Relaxed structures: Fm-3m Pt(110) on Amm2 KNbO3(010)

2 cells of Pt(110) on 1 of KNbO3(010), with [001] along [100]; the film is strained by +2.4% and +0.8% in the plane and −1.6% along its normal. The learned potential PET-MAD placed the film on the substrate, for up to three pairs of terminations. DFT then relaxed up to 6 Å on each side of the interface, with the rest of the substrate held and the rest of the film rigid, and the same atoms of each slab alone.

The interface (7 K, 7 Nb, 21 O and 18 Pt atoms), relaxed in r2SCAN+rVV10:
53
Lattice="3.9654 0 0 0 5.7014 0 0 0 46.08" pbc="T T F"
O 1.984 1.568 6.956
K 0.002 0.03 7.922
O 0 3.104 8.212
Nb 1.982 2.7 8.311
O 1.983 4.515 9.541
O 1.982 1.567 9.744
O 3.964 0.091 11.082
K 0.003 2.858 11.107
Nb 1.997 5.601 11.058
O 1.983 1.504 12.499
O 1.983 4.355 12.474
Nb 1.983 2.756 13.907
O 0 2.938 13.907
K 0 5.684 13.907
O 1.983 1.504 15.315
O 1.983 4.355 15.341
O 0 0.087 16.749
K 0 2.833 16.749
Nb 1.983 5.606 16.749
O 1.983 1.504 18.182
O 1.983 4.355 18.157
Nb 1.983 2.756 19.591
O 0 2.938 19.591
K 0 5.684 19.591
O 1.979 1.482 20.968
O 1.978 4.327 21.09
O 3.955 0.097 22.429
K 0.008 2.869 22.378
Nb 2.038 5.63 22.458
O 1.973 1.644 23.697
O 1.975 4.542 24
Nb 1.977 2.764 25.144
O 3.957 3.054 25.242
K 3.96 5.655 25.744
O 1.975 1.476 26.44
Pt 1.96 1.291 28.423
Pt 1.96 4.124 28.371
Pt 3.942 2.723 29.611
Pt 3.942 5.517 29.583
Pt 1.957 1.242 30.991
Pt 1.958 4.099 31.081
Pt 3.939 2.655 32.393
Pt 3.939 5.533 32.385
Pt 1.955 1.25 33.77
Pt 1.955 4.101 33.77
Pt 3.938 2.675 35.106
Pt 3.938 5.526 35.106
Pt 1.957 1.251 36.455
Pt 1.957 4.101 36.455
Pt 3.945 2.676 37.956
Pt 3.945 5.527 37.956
Pt 1.964 1.249 39.081
Pt 1.964 4.1 39.081

The slab of Amm2 KNbO3(010) alone (7 K, 7 Nb and 21 O atoms), relaxed in r2SCAN+rVV10:
35
Lattice="3.9654 0 0 0 5.7014 0 0 0 33.6" pbc="T T F"
O 1.984 1.568 7.005
K 0.002 0.03 7.97
O 0 3.104 8.261
Nb 1.982 2.7 8.359
O 1.983 4.515 9.59
O 1.982 1.567 9.793
O 3.964 0.091 11.13
Nb 1.997 5.601 11.107
K 0.003 2.858 11.155
O 1.983 1.504 12.548
O 1.983 4.355 12.522
Nb 1.983 2.756 13.956
O 0 2.938 13.956
K 0 5.684 13.956
O 1.983 1.504 15.364
O 1.983 4.355 15.389
O 0 0.087 16.797
K 0 2.833 16.797
Nb 1.983 5.606 16.797
O 1.983 1.504 18.231
O 1.983 4.355 18.206
Nb 1.983 2.756 19.639
O 0 2.938 19.639
K 0 5.684 19.639
O 1.98 1.492 21.027
O 1.98 4.321 21.128
K 0.01 2.865 22.441
O 3.959 0.104 22.469
Nb 2.025 5.619 22.498
O 1.977 1.601 23.793
O 1.979 4.561 24.039
Nb 1.979 2.731 25.229
O 3.962 3.137 25.337
K 0.001 0.074 25.644
O 1.98 1.606 26.589

The strained slab of Fm-3m Pt(110) alone (18 Pt atoms), relaxed in r2SCAN+rVV10:
18
Lattice="3.9654 0 0 0 5.7014 0 0 0 24" pbc="T T F"
Pt 1.957 1.251 6.701
Pt 1.957 4.101 6.7
Pt 3.939 2.676 7.819
Pt 3.939 5.527 7.819
Pt 1.952 1.251 9.326
Pt 1.952 4.102 9.326
Pt 3.934 2.676 10.634
Pt 3.934 5.527 10.634
Pt 1.951 1.251 12.014
Pt 1.951 4.101 12.014
Pt 3.934 2.676 13.35
Pt 3.934 5.527 13.35
Pt 1.952 1.251 14.698
Pt 1.952 4.102 14.698
Pt 3.941 2.677 16.199
Pt 3.941 5.527 16.199
Pt 1.959 1.25 17.324
Pt 1.959 4.101 17.324
